Relaxed structures: Pm-3m MgAu(100) on Pnma NiSi(011)

6 cells of MgAu(100) on 2 of NiSi(011), with [010] along [01-1]; the film is strained by +4.7% and −0.3% in the plane and −3.0% along its normal. The learned potential PET-MAD placed the film on the substrate, for up to three pairs of terminations. DFT then relaxed up to 6 Å on each side of the interface, with the rest of the substrate held and the rest of the film rigid, and the same atoms of each slab alone.

The interface (24 Au, 24 Mg, 40 Ni and 40 Si atoms), relaxed in r2SCAN+rVV10:
128
Lattice="0 6.486 0 -10.218 0 0 0 0 40.32" pbc="T T F"
Si -9.343 1.439 7.401
Si -4.234 1.439 7.401
Si -8.537 4.678 7.392
Si -3.428 4.678 7.392
Ni -7.664 0.145 8.124
Ni -2.555 0.145 8.124
Ni -5.11 3.39 8.123
Ni -0.001 3.39 8.123
Ni -7.732 2.756 8.37
Ni -2.623 2.756 8.37
Ni -10.148 5.998 8.363
Ni -5.039 5.998 8.363
Si -6.041 1.446 9.045
Si -0.932 1.446 9.045
Si -6.731 4.692 9.043
Si -1.622 4.692 9.043
Si -9.281 2.918 10.108
Si -4.172 2.918 10.108
Si -8.6 6.159 10.107
Si -3.491 6.159 10.107
Ni -7.611 1.607 10.841
Ni -2.502 1.607 10.841
Ni -5.161 4.851 10.841
Ni -0.052 4.851 10.841
Ni -10.191 1.036 11.168
Ni -5.082 1.036 11.168
Ni -7.689 4.28 11.171
Ni -2.58 4.28 11.171
Si -6.03 2.966 11.952
Si -0.921 2.966 11.952
Si -6.741 6.21 11.951
Si -1.632 6.21 11.951
Si -8.578 1.331 12.894
Si -3.469 1.331 12.894
Si -9.304 4.574 12.894
Si -4.195 4.574 12.894
Ni -5.15 0.033 13.67
Ni -0.041 0.033 13.67
Ni -7.622 3.276 13.67
Ni -2.513 3.276 13.67
Ni -10.177 2.69 14.02
Ni -5.068 2.69 14.02
Ni -7.705 5.933 14.02
Ni -2.595 5.933 14.02
Si -6.749 1.392 14.796
Si -1.64 1.392 14.796
Si -6.023 4.635 14.796
Si -0.914 4.635 14.796
Si -8.592 3.007 15.756
Si -3.466 2.997 15.761
Si -9.305 6.239 15.761
Si -4.18 6.25 15.755
Ni -5.135 1.696 16.54
Ni -0.037 1.681 16.53
Ni -7.637 4.938 16.543
Ni -2.517 4.925 16.53
Ni -7.718 1.117 16.862
Ni -2.603 1.114 16.875
Ni -10.168 4.357 16.877
Ni -5.055 4.36 16.862
Si -1.599 3.036 17.647
Si -6.725 3.052 17.594
Si -6.048 6.295 17.592
Si -0.952 6.28 17.647
Si -9.279 1.299 18.647
Si -3.492 4.54 18.643
Si -4.226 1.295 18.698
Si -8.546 4.537 18.703
Ni -2.526 0.008 19.414
Ni -5.179 3.219 19.368
Ni -0.031 3.251 19.423
Ni -7.591 6.462 19.369
Ni -7.66 2.606 19.566
Ni -2.585 2.598 19.641
Ni -10.189 5.84 19.642
Ni -5.109 5.849 19.562
Si -0.829 1.326 20.327
Si -1.732 4.574 20.331
Si -6.673 4.558 20.55
Si -6.091 1.314 20.55
Mg -4.325 3.074 21.87
Mg -8.425 6.316 21.873
Mg -4.266 6.253 21.941
Mg -8.459 3.003 21.961
Mg -1.3 2.962 22.37
Mg -1.212 6.203 22.375
Au -6.298 1.373 23.157
Au -6.435 4.627 23.158
Au -9.734 1.39 23.806
Au -2.984 1.355 23.83
Au -9.753 4.598 23.836
Au -3.006 4.633 23.794
Mg -7.894 2.976 25.127
Mg -4.823 3.006 25.107
Mg -7.912 6.249 25.11
Mg -4.84 6.218 25.124
Mg -1.272 2.995 25.382
Mg -1.252 6.236 25.384
Au -9.679 1.375 26.813
Au -6.356 1.367 26.842
Au -3.071 1.364 26.805
Au -9.665 4.607 26.805
Au -6.377 4.611 26.843
Au -3.061 4.618 26.812
Mg -8.071 2.99 28.43
Mg -4.665 2.99 28.43
Mg -1.259 2.99 28.43
Mg -8.071 6.233 28.43
Mg -4.665 6.233 28.43
Mg -1.259 6.233 28.43
Au -9.774 1.37 29.979
Au -6.368 1.37 29.979
Au -2.962 1.37 29.979
Au -9.774 4.613 29.979
Au -6.368 4.613 29.979
Au -2.962 4.613 29.979
Mg -8.074 2.989 31.662
Mg -4.668 2.989 31.662
Mg -1.262 2.989 31.662
Mg -8.074 6.232 31.662
Mg -4.668 6.232 31.662
Mg -1.262 6.232 31.662
Au -9.777 1.367 33.054
Au -6.371 1.367 33.054
Au -2.965 1.367 33.054
Au -9.777 4.61 33.054
Au -6.371 4.61 33.054
Au -2.965 4.61 33.054

The strained slab of Pm-3m MgAu(100) alone (24 Au and 24 Mg atoms), relaxed in r2SCAN+rVV10:
48
Lattice="0 6.486 0 -10.218 0 0 0 0 24" pbc="T T F"
Mg -8.068 2.965 6.458
Mg -4.662 2.965 6.458
Mg -1.256 2.965 6.458
Mg -8.068 6.208 6.458
Mg -4.662 6.208 6.458
Mg -1.256 6.208 6.458
Au -9.771 1.344 7.905
Au -6.365 1.344 7.905
Au -2.959 1.344 7.905
Au -9.771 4.587 7.905
Au -6.365 4.587 7.905
Au -2.959 4.587 7.905
Mg -8.068 2.965 9.576
Mg -4.662 2.965 9.576
Mg -1.256 2.965 9.576
Mg -8.068 6.208 9.576
Mg -4.662 6.208 9.576
Mg -1.256 6.208 9.576
Au -9.771 1.343 11.183
Au -6.364 1.343 11.183
Au -2.958 1.343 11.183
Au -9.771 4.586 11.183
Au -6.364 4.586 11.183
Au -2.958 4.586 11.183
Mg -8.067 2.965 12.794
Mg -4.661 2.965 12.794
Mg -1.255 2.965 12.794
Mg -8.067 6.208 12.794
Mg -4.661 6.208 12.794
Mg -1.255 6.208 12.794
Au -9.77 1.344 14.342
Au -6.364 1.344 14.342
Au -2.958 1.344 14.342
Au -9.77 4.587 14.342
Au -6.364 4.587 14.342
Au -2.958 4.587 14.342
Mg -8.07 2.963 16.026
Mg -4.664 2.963 16.026
Mg -1.258 2.963 16.026
Mg -8.07 6.206 16.026
Mg -4.664 6.206 16.026
Mg -1.258 6.206 16.026
Au -9.773 1.341 17.418
Au -6.367 1.341 17.418
Au -2.961 1.341 17.418
Au -9.773 4.584 17.418
Au -6.367 4.584 17.418
Au -2.961 4.584 17.418

The interface (24 Au, 24 Mg, 40 Ni and 40 Si atoms), relaxed in r2SCAN+rVV10:
128
Lattice="0 6.486 0 -10.218 0 0 0 0 40.32" pbc="T T F"
Si -9.343 1.439 7.467
Si -4.234 1.439 7.467
Si -8.537 4.678 7.458
Si -3.428 4.678 7.458
Ni -7.664 0.145 8.19
Ni -2.555 0.145 8.19
Ni -5.11 3.39 8.189
Ni -0.001 3.39 8.189
Ni -7.732 2.756 8.436
Ni -2.623 2.756 8.436
Ni -10.148 5.998 8.43
Ni -5.039 5.998 8.43
Si -6.041 1.446 9.112
Si -0.932 1.446 9.112
Si -6.731 4.692 9.109
Si -1.622 4.692 9.109
Si -9.281 2.918 10.174
Si -4.172 2.918 10.174
Si -8.6 6.159 10.173
Si -3.491 6.159 10.173
Ni -7.611 1.607 10.908
Ni -2.502 1.607 10.908
Ni -5.161 4.851 10.908
Ni -0.052 4.851 10.908
Ni -10.191 1.036 11.234
Ni -5.082 1.036 11.234
Ni -7.689 4.28 11.238
Ni -2.58 4.28 11.238
Si -6.03 2.966 12.019
Si -0.921 2.966 12.019
Si -6.741 6.21 12.017
Si -1.632 6.21 12.017
Si -8.578 1.331 12.96
Si -3.469 1.331 12.96
Si -9.304 4.574 12.96
Si -4.195 4.574 12.96
Ni -5.15 0.033 13.736
Ni -0.041 0.033 13.736
Ni -7.622 3.276 13.736
Ni -2.513 3.276 13.736
Ni -10.177 2.69 14.087
Ni -5.068 2.69 14.087
Ni -7.705 5.933 14.087
Ni -2.595 5.933 14.087
Si -6.749 1.392 14.863
Si -1.64 1.392 14.863
Si -6.023 4.635 14.863
Si -0.914 4.635 14.863
Si -8.585 3.011 15.834
Si -3.473 3.009 15.826
Si -9.297 6.254 15.834
Si -4.19 6.252 15.826
Ni -5.144 1.695 16.589
Ni -0.035 1.697 16.604
Ni -7.629 4.94 16.603
Ni -2.519 4.938 16.59
Ni -7.71 1.132 16.946
Ni -2.608 1.13 16.928
Ni -10.173 4.375 16.946
Ni -5.056 4.373 16.928
Si -6.703 3.058 17.698
Si -1.605 3.053 17.712
Si -6.06 6.296 17.711
Si -0.962 6.301 17.7
Si -9.312 1.363 18.74
Si -4.21 1.369 18.714
Si -8.569 4.606 18.739
Si -3.455 4.613 18.715
Ni -7.596 0.072 19.465
Ni -2.517 0.075 19.463
Ni -5.149 3.318 19.461
Ni -0.068 3.315 19.465
Ni -7.663 2.659 19.654
Ni -2.575 2.674 19.689
Ni -5.09 5.917 19.687
Ni 0 5.902 19.654
Si -0.867 1.377 20.496
Si -6.797 4.62 20.497
Si -5.924 1.413 20.563
Si -1.74 4.656 20.56
Au -3.939 2.964 21.931
Au -3.744 6.212 21.934
Au -0.273 3.171 22.158
Au -7.403 6.415 22.157
Au -7.366 2.882 22.257
Au -0.312 6.125 22.257
Mg -5.438 1.348 23.542
Mg -2.139 1.414 23.471
Mg -2.244 4.59 23.537
Mg -5.54 4.656 23.473
Mg -9.067 1.396 23.752
Mg -8.828 4.64 23.752
Au -3.853 3.005 25.108
Au -3.824 6.248 25.107
Au -7.162 2.956 25.188
Au -0.518 3.062 25.181
Au -0.52 6.198 25.186
Au -7.162 6.304 25.183
Mg -2.155 1.384 26.731
Mg -5.524 4.627 26.731
Mg -8.97 1.385 26.769
Mg -5.492 1.384 26.772
Mg -8.93 4.628 26.769
Mg -2.186 4.627 26.772
Au -7.246 3.006 28.374
Au -3.84 3.006 28.374
Au -0.434 3.006 28.374
Au -7.246 6.249 28.374
Au -3.84 6.249 28.374
Au -0.434 6.249 28.374
Mg -8.949 1.386 29.921
Mg -5.543 1.386 29.921
Mg -2.137 1.386 29.921
Mg -8.949 4.629 29.921
Mg -5.543 4.629 29.921
Mg -2.137 4.629 29.921
Au -7.246 3.006 31.588
Au -3.84 3.006 31.588
Au -0.434 3.006 31.588
Au -7.246 6.249 31.588
Au -3.84 6.249 31.588
Au -0.434 6.249 31.588
Mg -8.952 1.385 32.996
Mg -5.546 1.385 32.996
Mg -2.14 1.385 32.996
Mg -8.952 4.628 32.996
Mg -5.546 4.628 32.996
Mg -2.14 4.628 32.996

The strained slab of Pm-3m MgAu(100) alone (24 Au and 24 Mg atoms), relaxed in r2SCAN+rVV10:
48
Lattice="0 6.486 0 -10.218 0 0 0 0 24" pbc="T T F"
Au -3.791 2.936 6.522
Au -0.649 2.9 6.517
Au -7.092 3.076 6.536
Au -7.091 6.153 6.536
Au -3.791 6.293 6.522
Au -0.649 6.329 6.517
Mg -8.923 1.371 7.777
Mg -9.037 4.614 7.754
Mg -5.516 1.371 7.974
Mg -5.418 4.615 7.981
Mg -2.175 4.615 7.984
Mg -2.201 1.371 8.092
Au -7.3 3.011 9.562
Au -0.366 2.995 9.587
Au -7.303 6.218 9.563
Au -0.368 6.233 9.589
Au -3.852 2.997 9.703
Au -3.852 6.231 9.704
Mg -8.937 1.371 11.156
Mg -5.599 1.371 11.165
Mg -2.097 1.371 11.191
Mg -8.944 4.614 11.167
Mg -5.596 4.614 11.176
Mg -2.095 4.614 11.17
Au -7.247 2.992 12.805
Au -3.841 2.992 12.805
Au -0.435 2.992 12.805
Au -7.247 6.235 12.805
Au -3.841 6.235 12.805
Au -0.435 6.235 12.805
Mg -8.951 1.372 14.353
Mg -5.545 1.372 14.353
Mg -2.139 1.372 14.353
Mg -8.951 4.615 14.353
Mg -5.545 4.615 14.353
Mg -2.139 4.615 14.353
Au -7.248 2.992 16.02
Au -3.842 2.992 16.02
Au -0.436 2.992 16.02
Au -7.248 6.235 16.02
Au -3.842 6.235 16.02
Au -0.436 6.235 16.02
Mg -8.953 1.372 17.428
Mg -5.547 1.372 17.428
Mg -2.141 1.372 17.428
Mg -8.953 4.615 17.428
Mg -5.547 4.615 17.428
Mg -2.141 4.615 17.428
